Relaxed structures: amorphous SiO2/HfO2 with an oxide layer of 75% Nd and 25% Ge

Each slab has the added oxide between SiO2 below and HfO2 above. Learned potentials melted, quenched and relaxed it. DFT then relaxed only its middle, for up to 12 steps.

A slab (Ge2Hf24Nd6O109Si24), relaxed in r2SCAN:
165
Lattice="10.5 0 0 0 10.5 0 0 0 29" pbc="T T F"
O 6.418 1.572 5.11
O 6.151 4.342 5.136
O 4.098 6.416 5.111
O 1.29 6.825 5.155
O 8.534 3.008 5.283
O 9.166 7.465 5.255
O 7.341 9.453 5.417
O 0.769 2.7 5.682
Si 6.956 3.012 5.679
O 10.021 4.987 5.745
Si 5.498 5.743 5.743
O 6.619 6.899 5.687
O 4.811 10.078 5.675
Si 6.309 0.128 5.869
Si 10.364 6.546 5.885
Si 2.75 7.057 5.85
Si 7.791 7.989 5.97
O 2.642 0.963 6.14
Si 9.867 3.431 6.09
O 2.774 8.665 6.081
Si 3.431 10.082 6.504
Si 2.055 2.389 6.638
O 3.116 3.634 6.659
O 5.06 5.32 7.25
O 2.64 6.227 7.244
O 6.863 2.955 7.312
O 6.517 0.387 7.454
O 10.346 6.828 7.496
Si 3.524 4.917 7.603
O 8.091 8.083 7.577
O 9.66 3.035 7.665
O 3.594 10.123 8.11
O 1.585 2.335 8.196
Si 6.589 1.735 8.34
Si 9.029 7.041 8.417
O 8.13 5.674 8.591
Si 0.241 2.859 8.86
O 3.511 4.402 9.125
O 0.964 9.954 9.192
O 5.25 1.787 9.306
Si 2.595 9.785 9.34
O 7.788 1.853 9.428
O 0.344 4.189 9.744
O 2.833 8.259 9.79
Si 7.048 5.959 9.879
O 6.351 7.415 9.889
O 9.544 7.462 9.894
O 0.115 1.714 10.001
O 5.668 9.85 10.014
O 5.917 4.844 10.188
Si 0.097 0.148 10.4
O 3.17 0.422 10.371
Si 4.846 0.665 10.444
Si 4.28 4.673 10.531
O 9.047 0.154 10.842
Si 8.365 1.687 10.941
Si 5.988 8.59 11.009
O 3.538 6.008 11.054
Si 3.221 7.561 11.207
O 7.936 5.979 11.272
O 9.041 3.187 11.372
Si 0.005 3.983 11.355
Si 9.392 6.734 11.362
O 4.306 3.589 11.694
O 10.356 5.534 11.827
O 4.553 8.26 11.751
O 0.879 10.146 11.756
O 4.915 0.897 12.025
O 7.351 1.651 12.162
O 1.107 3.251 12.204
O 1.969 7.774 12.211
O 6.995 8.925 12.165
O 9.81 7.925 12.383
Nd 2.845 1.88 12.533
Si 0.724 8.747 12.633
Nd 6.656 3.915 12.829
Nd 6.537 0.104 13.707
O 5.312 5.514 14.03
O 8.064 5.591 14.155
O 0.737 9.019 14.169
O 3.014 1.345 14.633
O 6.29 2.47 14.58
O 8.463 9.668 14.705
Ge 6.622 5.934 15.115
Nd 9.533 7.286 15.13
Nd 3.007 6.005 15.523
O 4.037 8.179 15.453
O 3.898 3.917 15.789
O 6.741 7.519 15.846
Nd 2.213 9.598 15.835
O 1.21 4.198 15.927
Hf 2.375 2.618 16.152
O 1.228 7.416 16.22
O 1.048 1.063 16.3
Hf 5.663 3.141 16.323
O 6.347 10.325 16.281
Ge 8.085 9.761 16.389
O 6.582 4.833 16.485
O 9.061 8.412 17.045
Hf 5.181 8.108 17.084
O 9.671 5.965 17.155
O 4.126 1.993 17.508
O 4.123 6.459 17.519
O 8.749 0.249 17.689
O 9.545 2.56 17.688
O 3.969 9.676 17.735
Hf 0.027 4.343 17.825
O 6.657 2.388 17.961
O 1.082 9.495 17.97
Hf 0.366 0.973 18.15
O 1.625 2.852 18.165
Hf 0.289 7.484 18.162
Hf 5.696 0.544 18.307
O 6.573 9.05 18.446
O 1.436 5.618 18.522
Hf 8.296 2.404 19.297
Hf 3.182 2.417 19.379
Hf 3.202 6.184 19.377
Hf 2.78 9.47 19.429
Hf 8.273 9.554 19.407
O 1.853 0.813 19.568
O 1.804 7.74 19.568
O 9.514 4.06 19.695
O 3.97 4.274 19.741
O 9.557 8.025 19.732
O 7.043 0.722 19.775
O 4.36 0.767 19.839
O 4.287 7.877 19.823
O 9.589 0.815 19.852
O 3.101 2.547 21.483
O 8.351 2.546 21.486
O 3.101 6.049 21.483
O 8.351 6.047 21.485
O 3.101 9.546 21.483
O 8.351 9.545 21.485
O 0.378 2.544 21.685
O 5.63 2.546 21.681
O 0.378 6.043 21.683
O 5.63 6.045 21.68
O 0.379 9.544 21.682
O 5.629 9.546 21.68
Hf 4.518 0.797 21.967
Hf 9.768 0.792 21.97
Hf 4.517 4.296 21.966
Hf 9.766 4.293 21.971
Hf 4.517 7.796 21.965
Hf 9.766 7.793 21.971
Hf 1.854 2.543 23.07
Hf 7.103 2.544 23.071
Hf 1.854 6.043 23.07
Hf 7.104 6.045 23.07
Hf 1.855 9.542 23.069
Hf 7.102 9.545 23.069
O 3.151 0.795 23.439
O 8.4 0.794 23.443
O 3.149 4.295 23.438
O 8.399 4.296 23.444
O 3.151 7.796 23.441
O 8.4 7.796 23.445
O 0.709 0.792 23.495
O 5.958 0.796 23.492
O 0.709 4.293 23.498
O 5.958 4.297 23.494
O 0.71 7.793 23.495
O 5.959 7.796 23.492

A slab (Ge2Hf24Nd6O109Si24), relaxed in r2SCAN:
165
Lattice="10.5 0 0 0 10.5 0 0 0 29" pbc="T T F"
O 2.559 4.74 5.006
O 4.433 6.752 5.019
O 5.259 4.156 5.075
O 10.474 4.151 5.343
Si 4.066 5.213 5.453
O 2.59 8.597 5.452
O 5.133 9.379 5.515
O 5.955 1.586 5.56
O 10.284 9.016 5.731
O 7.864 3.404 5.753
Si 6.244 3.152 5.94
Si 4.122 8.143 5.859
Si 1.242 4.993 5.957
O 0.971 6.608 5.989
O 7.634 10.082 6.017
Si 6.064 0.06 6.174
Si 1.165 8.214 6.16
Si 9.262 3.897 6.418
Si 8.955 9.348 6.656
O 3.843 5.244 7.052
O 9.126 5.378 7.059
O 8.441 7.936 7.23
O 5.896 3.523 7.486
O 1.379 4.453 7.509
O 4.256 7.725 7.457
O 9.848 2.943 7.632
O 5.434 0.229 7.674
O 1.408 8.662 7.693
O 6.817 6.023 7.833
Si 8.358 6.497 7.91
O 9.446 10.3 7.87
Si 3.867 6.323 8.246
Si 6.134 4.733 8.547
Si 0.545 3.571 8.606
O 7.488 0.866 9.129
Si 5.9 0.532 9.196
O 2.586 6.724 9.157
Si 1.708 8.121 9.173
Si 8.886 0.11 9.347
O 1.373 2.372 9.338
O 4.864 5.511 9.264
O 8.573 6.649 9.517
O 6.981 4.008 9.747
O 10.485 4.526 9.773
O 5.32 1.877 9.949
O 0.338 7.788 9.915
O 2.493 9.246 10.008
O 5.51 9.71 10.01
O 8.594 9.207 10.068
O 9.936 0.915 10.25
Si 9.318 7.816 10.423
Si 0.741 1.729 10.719
Si 6.338 2.875 10.818
Si 10.385 4.466 11.443
O 1.79 0.776 11.518
O 5.109 7.657 11.625
Si 5.289 9.256 11.567
Si 2.371 9.731 11.572
O 7.31 1.892 11.677
O 0.436 2.929 11.74
O 5.501 3.838 11.782
Nd 7.056 5.95 11.842
O 8.891 4.69 11.938
O 9.034 7.471 11.939
O 0.932 5.531 12.079
O 3.901 10.01 12.09
Nd 3.119 6.392 12.413
O 1.616 8.622 12.428
O 6.487 9.934 12.402
Si 6.975 0.9 12.986
Nd 3.889 2.456 13.047
O 3.731 4.605 13.579
Nd 0.058 7.181 13.742
O 5.757 1.565 13.802
O 6.785 7.003 13.79
O 8.269 0.584 13.883
O 2.008 2.506 14.433
O 2.151 6.663 14.392
O 9.963 3.473 14.736
Si 0.64 2.483 15.235
O 8.715 5.896 15.16
Si 7.252 6.618 15.241
Nd 2.644 4.783 15.566
O 10.336 8.589 15.663
O 6.117 5.552 15.836
Nd 8.827 10.246 15.796
O 0.181 1.137 16.034
O 4.457 3.157 16.198
O 7.396 7.889 16.319
Ge 6.005 3.906 16.367
Hf 9.593 4.56 16.436
O 7.638 3.223 16.515
O 0.955 3.37 16.645
O 0.518 5.998 16.639
O 2.703 8.547 16.848
Hf 0.637 7.875 17.362
O 2.787 1.211 17.55
O 3.387 5.394 17.756
Ge 2.715 10.009 17.873
O 8.893 0.823 17.995
O 8.627 5.758 17.96
O 5.846 1.295 18.179
Hf 0.658 1.824 18.153
O 5.844 3.846 18.183
Hf 3.793 7.298 18.24
O 1 10.013 18.25
Hf 7.625 7.505 18.317
O 9.561 3.363 18.417
O 5.756 6.732 18.363
Hf 7.57 2.42 18.528
Hf 4.039 2.6 18.544
O 9.518 8.431 18.554
O 4.145 9.39 18.795
O 1.909 7.154 18.887
O 1.987 3.194 18.969
O 7.207 9.196 19.351
Hf 5.67 0.012 19.714
Hf 2.313 5.13 19.655
Hf 9.185 10.236 19.668
Hf 9.096 4.929 19.762
Hf 5.737 5.172 19.765
O 0.102 1.178 20.046
O 7.429 3.771 20.028
O 4.113 3.981 20.019
O 4.147 1.304 20.125
O 0.409 5.612 20.139
O 7.534 1.069 20.187
O 7.568 6.389 20.188
O 4.01 6.481 20.18
O 2.217 5.182 21.838
O 5.718 5.182 21.838
O 9.219 5.182 21.837
O 2.218 10.431 21.84
O 5.717 10.431 21.839
O 9.22 10.431 21.84
O 2.218 2.456 22.032
O 5.718 2.457 22.034
O 9.216 2.457 22.031
O 2.217 7.708 22.03
O 5.718 7.708 22.033
O 9.217 7.707 22.031
Hf 0.466 1.342 22.321
Hf 3.967 1.342 22.322
Hf 7.467 1.342 22.323
Hf 0.467 6.592 22.32
Hf 3.967 6.593 22.32
Hf 7.467 6.593 22.321
Hf 2.218 3.928 23.421
Hf 5.718 3.928 23.421
Hf 9.217 3.929 23.421
Hf 2.218 9.178 23.422
Hf 5.718 9.178 23.423
Hf 9.219 9.178 23.423
O 0.467 2.781 23.844
O 3.968 2.781 23.847
O 7.467 2.78 23.85
O 0.467 5.223 23.794
O 3.967 5.222 23.794
O 7.469 5.222 23.794
O 0.468 8.03 23.846
O 3.967 8.03 23.846
O 7.468 8.03 23.848
O 0.468 10.473 23.797
O 3.967 10.472 23.798
O 7.467 10.471 23.797

A slab (Ge2Hf24Nd6O109Si24), relaxed in r2SCAN:
165
Lattice="10.5 0 0 0 10.5 0 0 0 29" pbc="T T F"
O 8.712 0.802 5.093
O 0.924 1.578 5.207
O 3.072 6.178 5.248
O 3.571 0.845 5.26
O 9.361 3.34 5.335
O 2.744 3.464 5.348
O 8.337 8.736 5.534
O 6.132 10.405 5.491
Si 9.87 1.815 5.672
O 0.664 5.128 5.656
O 8.807 6.131 5.744
O 4.128 8.732 5.718
Si 2.43 1.911 5.777
Si 7.721 10.218 5.836
Si 2.249 4.91 5.897
Si 4.583 10.281 6.018
Si 9.651 4.77 6.078
Si 3.612 7.319 6.305
Si 8.448 7.494 6.574
O 4.711 6.505 7.183
O 9.931 1.533 7.276
O 7.008 7.413 7.268
O 2.352 7.602 7.314
O 2.51 1.845 7.404
O 7.852 10.403 7.449
O 2.392 4.998 7.522
O 4.439 0.126 7.62
O 9.295 4.494 7.651
O 7.606 2.42 7.945
O 9.434 7.773 7.852
O 6.715 4.896 8.033
Si 6.062 6.389 8.043
Si 8.604 1.15 8.13
Si 3.667 1.329 8.422
Si 7.96 3.932 8.403
Si 2.115 6.365 8.353
O 4.771 2.489 8.798
O 0.739 6.653 9.167
Si 9.981 7.665 9.34
O 5.959 6.894 9.535
O 2.858 0.575 9.592
O 8.85 0.847 9.684
O 3.116 6.204 9.658
O 8.072 3.832 10.032
O 10.289 9.115 9.982
O 8.843 6.949 10.245
O 4.612 8.889 10.672
Nd 5.878 2.3 10.812
Si 9.758 10.472 10.77
Si 5.522 7.59 10.878
O 0.589 0.887 11.017
Si 2.182 0.948 11.002
O 2.825 2.394 11.327
Si 3.121 6.144 11.261
Si 8.508 4.255 11.575
O 4.699 6.399 11.671
Si 8.224 7.016 11.743
O 6.859 7.975 11.741
O 9.992 4.649 11.886
O 5.504 0.405 12.035
O 2.569 4.823 12.019
O 7.525 5.534 11.976
O 2.272 7.334 12.002
Si 4.324 9.829 12.012
O 2.815 10.379 12.032
O 8.89 10.242 12.065
O 7.803 3.019 12.39
O 4.887 3.591 12.423
Si 3.257 3.383 12.552
O 9.236 7.447 12.865
O 4.314 8.663 13.173
Nd 0.5 6.049 13.379
Si 2.897 7.912 13.492
Nd 7.454 9.607 13.757
O 2.907 2.873 13.994
Nd 5.619 5.71 13.965
O 1.617 8.699 14.026
Si 7.915 2.769 14.067
O 3.302 6.521 14.204
O 7.066 1.43 14.339
O 9.442 2.859 14.445
O 7 7.316 14.629
O 4.224 0.127 14.856
O 7.112 3.991 14.851
O 0.967 4.576 14.954
Nd 4.924 2.322 15.226
O 9.1 8.961 15.405
O 0.644 0.982 15.521
O 4.46 4.571 15.539
Hf 0.485 9.569 15.475
Hf 0.344 2.899 15.909
Hf 2.64 5.21 16.006
O 1.602 6.975 16.044
O 6.461 9.419 16.084
Ge 4.822 9.962 16.318
Hf 7.689 7.76 16.466
O 8.882 6.166 16.937
Hf 7.569 4.547 17.016
O 2.018 3.546 17.077
O 6.261 6.163 17.08
O 4.679 1.017 17.275
O 9.362 3.26 17.274
O 1.095 9.357 17.284
O 6.352 2.885 17.386
O 3.905 8.922 17.392
O 3.488 6.095 17.827
Hf 2.089 7.614 17.867
O 9.327 10.344 18.132
Ge 6.117 1.493 18.497
O 0.619 6.605 18.542
O 7.697 7.888 18.627
O 6.192 10.185 18.691
Hf 5.209 6.44 18.838
O 2.374 0.885 18.988
O 7.836 4.763 18.97
Hf 0.684 10.207 19.116
Nd 3.045 3.098 19.214
Hf 9.318 6.481 19.157
Hf 3.95 10.019 19.258
Hf 9.098 3.049 19.363
Hf 8.087 9.785 19.438
O 7.631 1.591 19.453
O 2.242 8.875 19.497
O 4.816 1.54 19.774
O 4.89 4.778 19.756
O 4.918 8.197 19.815
O 10.383 1.517 19.851
O 10.199 4.688 19.875
O 9.928 8.534 19.877
O 3.634 3.1 21.462
O 8.888 3.118 21.461
O 3.639 6.589 21.468
O 8.891 6.617 21.46
O 3.633 10.112 21.471
O 8.886 10.107 21.469
O 6.163 3.109 21.649
O 0.911 3.111 21.663
O 0.918 6.612 21.66
O 6.164 6.605 21.651
O 0.912 10.108 21.676
O 6.158 10.11 21.665
Hf 5.043 4.855 21.946
Hf 10.298 4.864 21.947
Hf 5.05 8.355 21.949
Hf 5.042 1.36 21.952
Hf 10.299 1.361 21.954
Hf 10.299 8.358 21.959
Hf 7.627 3.113 23.042
Hf 7.632 6.609 23.042
Hf 7.63 10.111 23.05
Hf 2.382 3.107 23.05
Hf 2.382 6.603 23.053
Hf 2.383 10.107 23.059
O 3.673 1.36 23.428
O 8.918 1.367 23.416
O 3.672 4.846 23.422
O 8.919 4.868 23.413
O 3.674 8.351 23.416
O 8.922 8.36 23.425
O 1.232 1.361 23.484
O 6.48 1.366 23.475
O 1.229 4.861 23.48
O 6.477 4.86 23.471
O 1.234 8.353 23.489
O 6.483 8.357 23.473

A slab (Ge2Hf24Nd6O109Si24), relaxed in r2SCAN:
165
Lattice="10.5 0 0 0 10.5 0 0 0 30" pbc="T T F"
O 4.519 5.859 5.494
O 6.736 7.377 5.633
O 4.384 8.617 5.595
O 4.951 3.143 5.828
O 5.227 0.574 6.03
O 8.844 5.83 5.971
Si 5.155 7.275 6.016
O 8.979 3.137 6.17
O 2.621 10.382 6.282
O 0.638 4.596 6.427
Si 4.517 4.554 6.485
Si 4.161 9.939 6.502
Si 8.043 7.101 6.567
O 9.036 8.365 6.629
O 8.569 0.456 6.676
O 1.422 2.11 6.737
Si 9.541 4.578 6.686
Si 5.426 1.963 6.845
Si 8.461 1.982 7.192
O 3.075 4.313 7.178
Si 1.598 0.597 7.318
Si 1.624 3.633 7.292
O 6.899 2.22 7.411
Si 9.264 9.726 7.466
O 0.322 10.137 7.511
O 5.689 4.797 7.591
O 5.017 7.252 7.643
O 7.51 6.721 8.065
O 4.37 9.854 8.141
O 4.508 1.939 8.199
O 9.303 4.631 8.32
Si 6.006 6.187 8.364
O 9.339 2.092 8.573
O 2.257 0.732 8.796
O 1.1 3.578 8.845
O 8.564 9.489 8.933
Si 3.866 0.668 8.983
Si 10.008 3.449 9.205
O 5.517 6.028 9.901
O 4.299 0.909 10.488
Si 9.035 9.518 10.486
O 10.308 8.524 10.711
O 9.995 3.138 10.793
O 9.363 0.528 10.963
O 7.893 8.861 11.391
Si 5.351 6.418 11.452
O 5.398 8.008 11.648
Si 10.123 1.752 11.7
O 1.448 6.816 11.804
O 6.278 0.037 11.919
Si 4.944 0.933 11.952
O 1.161 1.207 11.976
O 9.292 6.344 11.978
Si 10.478 7.502 11.964
O 6.608 5.657 12.176
O 3.988 5.896 12.268
Si 6.565 8.923 12.398
O 5.306 2.315 12.68
O 3.675 0.243 12.79
Si 7.954 6.268 12.884
Si 2.5 6.409 12.972
O 9.467 2.142 13.106
Si 2.192 0.927 13.207
O 7.462 7.71 13.414
O 10.386 8.252 13.393
O 2.04 5.079 13.736
O 2.461 2.372 13.88
O 5.833 9.313 13.875
Nd 4.171 3.932 14.001
O 2.721 7.685 13.972
Nd 7.421 1.752 14.238
O 8.248 5.356 14.18
O 1.797 10.192 14.195
Hf 3.971 9.27 14.543
Nd 0.477 3.511 14.82
O 6.443 3.709 15.073
Hf 0.596 8.721 15.175
Si 7.398 4.922 15.562
O 3.991 0.427 15.663
O 9.072 2.407 15.685
Nd 7.652 8.483 15.713
O 9.684 9.933 15.759
O 6.961 0.225 15.877
O 3.957 5.156 15.904
O 4.664 8.086 15.986
O 1.14 1.594 16.066
O 6.498 6.231 16.073
O 9.976 7.307 16.065
Ge 2.55 0.692 16.645
O 8.542 4.791 16.645
Ge 4.771 6.462 16.624
O 1.978 9.433 16.799
Hf 9.717 1.108 16.934
O 0.774 4.536 16.875
Hf 9.966 5.892 17.529
Hf 6.251 0.165 17.767
O 7.296 8.9 17.896
O 3.113 1.602 17.985
O 8.182 0.99 18.178
O 4.244 6.758 18.323
O 1.082 7.2 18.437
O 4.437 9.688 18.372
O 5.799 1.996 18.505
O 0.354 1.577 18.558
Hf 2.808 8.514 18.63
Nd 1.924 3.424 18.685
O 8.214 6.627 18.701
O 4.44 3.998 19.135
O 7.648 3.565 19.365
Si 5.96 3.403 19.529
O 10.157 5.038 19.517
Hf 7.828 8.614 19.831
O 2.052 9.921 19.763
Nd 4.154 0.83 20.046
O 6.62 10.306 19.951
Hf 7.927 1.434 20.141
Hf 4.271 5.819 20.221
O 9.303 10.133 20.208
Hf 0.577 0.704 20.34
O 2.397 5.043 20.267
Hf 8.06 5.507 20.278
Hf 0.902 6.426 20.297
O 6.106 4.92 20.486
O 2.808 7.504 20.555
O 2.288 2.069 20.691
O 6.392 7.488 20.695
O 9.647 2.201 20.85
O 6.022 2.325 20.837
O 9.502 7.337 20.781
O 0.854 0.969 22.412
O 4.347 0.967 22.413
O 7.841 0.967 22.413
O 0.851 6.225 22.387
O 4.344 6.22 22.391
O 7.843 6.222 22.388
O 0.851 3.495 22.597
O 4.346 3.493 22.607
O 7.847 3.492 22.602
O 0.853 8.752 22.585
O 4.356 8.75 22.588
O 7.851 8.75 22.586
Hf 2.598 2.378 22.899
Hf 6.096 2.379 22.9
Hf 9.599 2.381 22.894
Hf 2.603 7.633 22.867
Hf 6.101 7.632 22.869
Hf 9.602 7.635 22.865
Hf 0.85 4.973 23.976
Hf 4.347 4.973 23.983
Hf 7.848 4.973 23.978
Hf 0.854 10.211 23.989
Hf 4.353 10.211 23.992
Hf 7.851 10.211 23.991
O 2.596 6.265 24.344
O 6.096 6.266 24.346
O 9.598 6.265 24.337
O 2.6 1.005 24.373
O 6.096 1.007 24.374
O 9.6 1.006 24.364
O 2.595 3.823 24.419
O 6.099 3.826 24.417
O 9.601 3.826 24.412
O 2.604 9.061 24.403
O 6.105 9.062 24.408
O 9.603 9.063 24.403

A slab (Ge2Hf24Nd6O109Si24), relaxed in r2SCAN:
165
Lattice="10.5 0 0 0 10.5 0 0 0 29" pbc="T T F"
O 7.79 6.24 5.086
O 4.939 6.402 5.138
O 10.41 6.859 5.076
O 6.233 4.165 5.311
O 9.533 4.225 5.416
O 0.733 9.463 5.447
O 2.525 7.428 5.461
O 2.498 0.951 5.626
Si 6.339 5.727 5.641
O 10.414 1.648 5.732
O 7.831 2.153 5.708
Si 9.263 5.832 5.668
Si 0.988 7.881 5.796
O 5.089 1.95 5.87
Si 1.001 0.464 6.074
Si 9.294 2.764 6.142
Si 6.422 2.822 6.178
Si 3.802 6.824 6.253
Si 3.625 1.691 6.537
O 2.949 3.075 7.024
O 6.349 5.993 7.248
O 4.55 7.909 7.218
O 3.467 5.588 7.286
O 9.305 6.053 7.293
O 0.857 7.606 7.399
O 1.061 4.887 7.635
O 0.977 0.293 7.68
O 7.126 8.416 7.723
O 3.947 0.714 7.771
O 9.174 3.035 7.765
O 6.599 3.22 7.765
Si 2.572 4.368 7.898
Si 0.24 6.236 8.028
Si 5.906 7.375 7.953
O 9.079 9.995 8.411
O 6.504 0.295 8.516
Si 7.905 3.385 8.743
Si 7.565 9.588 8.742
Si 0.049 10.42 8.926
Si 4.958 0.541 9.015
O 2.679 3.979 9.475
O 8.043 4.856 9.504
O 5.706 7.089 9.532
O 0.291 6.409 9.614
O 4.47 9.644 9.714
O 0.73 9.249 9.809
O 10.359 1.192 9.885
O 7.837 2.362 9.977
O 4.813 1.762 10.06
O 7.421 8.976 10.258
Si 6.422 7.806 10.796
Si 2.349 3.753 11.066
Si 8.136 5.288 11.072
Si 0.495 6.199 11.207
Si 4.142 9.434 11.286
Si 1.116 9.096 11.373
Si 0.108 1.449 11.455
O 1.206 2.646 11.468
O 7.301 6.632 11.528
O 2.696 8.796 11.54
Si 7.753 2.508 11.591
O 1.756 5.221 11.554
Si 4.693 1.872 11.735
O 9.624 5.474 11.656
O 3.701 3.207 11.806
O 5.305 8.4 11.818
O 0.505 7.674 11.919
O 4.128 0.354 12.009
O 6.337 1.88 12.033
O 7.559 4.087 11.976
O 9.191 1.934 12.146
O 0.616 10.498 12.087
O 7.279 0.036 13.59
O 4.648 1.991 13.749
O 4.87 5.803 13.908
Ge 6.236 1.325 14.215
Nd 7.097 6.176 14.302
O 7.096 2.843 14.516
O 8.805 7.889 14.686
O 10.262 4.449 15.044
O 6.151 8.074 15.101
Nd 4.521 3.901 15.183
Nd 3.982 7.576 15.168
O 2.387 9.257 15.216
Hf 7.65 9.445 15.255
O 2.302 2.828 15.505
Nd 0.328 8.547 15.615
Nd 8.973 2.618 15.727
Ge 1.318 4.24 15.731
O 2.479 5.599 15.736
O 9.397 0.048 15.767
O 6.14 0.414 15.772
O 6.274 5.171 16.111
Nd 2.513 0.732 16.851
O 0.33 1.837 17.332
O 4.522 1.936 17.28
O 8.432 4.078 17.471
O 0.89 4.414 17.54
O 0.711 6.968 17.452
O 4.21 7.02 17.455
O 7.734 9.481 17.497
O 7.816 1.587 17.591
O 0.676 9.665 17.608
O 4.324 9.748 17.553
O 4.176 4.5 17.677
O 7.826 6.704 17.715
Hf 5.949 0.53 17.836
Hf 5.926 5.775 17.92
Hf 9.486 0.379 17.954
Hf 2.546 5.77 17.982
Hf 9.563 5.716 18.055
O 2.49 1.948 18.995
Hf 0.766 2.949 19.119
Hf 4.243 3.012 19.06
Hf 7.825 3.005 19.138
Hf 4.216 8.515 19.111
Hf 7.742 8.254 19.157
Hf 0.832 8.391 19.193
O 6.007 1.961 19.346
O 2.52 7.197 19.345
O 5.94 7.286 19.333
O 9.534 1.864 19.484
O 6.178 4.476 19.456
O 9.572 7.194 19.451
O 2.466 4.459 19.581
O 9.628 4.469 19.625
O 2.501 9.657 19.631
O 9.476 9.674 19.591
O 6.047 9.769 19.555
O 0.785 3.314 21.25
O 4.283 3.313 21.249
O 7.783 3.313 21.251
O 0.782 8.564 21.251
O 4.284 8.564 21.253
O 7.783 8.564 21.253
O 0.785 0.589 21.445
O 4.286 0.588 21.445
O 7.783 0.588 21.45
O 0.787 5.839 21.443
O 4.283 5.838 21.446
O 7.784 5.837 21.449
Hf 2.535 4.724 21.734
Hf 6.033 4.725 21.734
Hf 9.535 4.725 21.734
Hf 2.534 9.976 21.735
Hf 6.034 9.975 21.739
Hf 9.534 9.974 21.737
Hf 0.785 2.061 22.833
Hf 4.285 2.059 22.833
Hf 7.784 2.06 22.834
Hf 0.786 7.309 22.833
Hf 4.284 7.309 22.835
Hf 7.785 7.309 22.835
O 2.534 3.353 23.206
O 6.03 3.352 23.205
O 9.535 3.351 23.204
O 2.53 8.603 23.205
O 6.034 8.602 23.21
O 9.534 8.599 23.207
O 2.536 0.913 23.259
O 6.033 0.912 23.264
O 9.535 0.912 23.26
O 2.535 6.162 23.262
O 6.033 6.163 23.259
O 9.537 6.16 23.259
